Relaxed structures from a DFT study of gaseous SnF4(NCMe); name: (acetonitrile)tetrafluorotin

They can include metastable forms and fragments. An ion may have rearranged or come apart. Learned potentials proposed many of the starting structures.

The neutral form of SnF4(NCMe) (2 C, 4 F, 3 H, 1 N and 1 Sn atoms, singlet), relaxed in ωB97X-D3(BJ):
11
pbc="F F F"
Sn -0.215 1.675 -1.573
F -1.434 0.428 -2.319
F -0.372 3.044 -2.88
F 1.64 1.32 -1.756
F -0.782 2.661 -0.055
C 0.243 -1.883 1.766
C 0.096 -0.821 0.781
N -0.017 0.01 0.008
H -0.155 -1.544 2.723
H 1.3 -2.128 1.874
H -0.306 -2.763 1.431

The cation of SnF4(NCMe) (2 C, 4 F, 3 H, 1 N and 1 Sn atoms, charge +1, doublet), relaxed in ωB97X-D3(BJ):
11
pbc="F F F"
Sn -0.654 2.14 0.625
F -2.263 2.576 -0.192
F -0.591 2.377 2.465
F 0.888 2.607 -0.311
F -1.047 -2.067 0.514
C 0.908 -1.548 -0.743
C -0.257 -1.137 0.077
N -0.523 0.063 0.372
H 1.517 -2.225 -0.135
H 0.525 -2.097 -1.608
H 1.497 -0.69 -1.064

The anion of SnF4(NCMe) (2 C, 4 F, 3 H, 1 N and 1 Sn atoms, charge -1, doublet), relaxed in ωB97X-D3(BJ):
11
pbc="F F F"
Sn 0.446 1.474 -1.916
F -1.086 1.749 -0.733
F 0.321 -0.468 -2.096
F 1.78 1.383 -0.397
F -0.524 1.903 -3.62
C -0.114 -0.723 1.069
C -0.242 -1.577 2.247
N -0.343 -2.25 3.175
H -0.124 -1.32 0.157
H 0.821 -0.163 1.095
H -0.935 -0.008 1.02

The neutral form of SnF3(NCMe) (2 C, 3 F, 3 H, 1 N and 1 Sn atoms, doublet), relaxed in ωB97X-D3(BJ):
10
pbc="F F F"
Sn -1.026 -1.905 -0.451
F -2.677 -2.835 -0.808
F -1.235 -0.288 -1.478
F -1.293 -1.23 1.328
C 0.951 1.527 0.317
C 1.248 0.122 0.088
N 1.424 -0.999 -0.106
H 1.83 2.136 0.103
H 0.645 1.665 1.355
H 0.132 1.806 -0.347

The cation of SnF3(NCMe) (2 C, 3 F, 3 H, 1 N and 1 Sn atoms, charge +1, singlet), relaxed in ωB97X-D3(BJ):
10
pbc="F F F"
Sn -1.539 -1.793 -0.354
F -0.526 -3.016 -1.321
F -2.888 -0.938 -1.304
F -1.989 -2.314 1.372
C 1.475 1.718 0.339
C 0.55 0.627 0.133
N -0.184 -0.237 -0.03
H 1.798 1.715 1.383
H 0.968 2.658 0.104
H 2.335 1.579 -0.322

The anion of SnF3(NCMe) (2 C, 3 F, 3 H, 1 N and 1 Sn atoms, charge -1, singlet), relaxed in ωB97X-D3(BJ):
10
pbc="F F F"
Sn 2.052 -1.961 -0.452
F 2.214 -0.508 0.92
F 0.193 -2.448 0.116
F 1.411 -0.705 -1.877
C -0.64 0.601 0.144
C -1.665 1.618 0.36
N -2.472 2.421 0.53
H -0.27 0.627 -0.881
H -1.034 -0.399 0.332
H 0.211 0.754 0.808
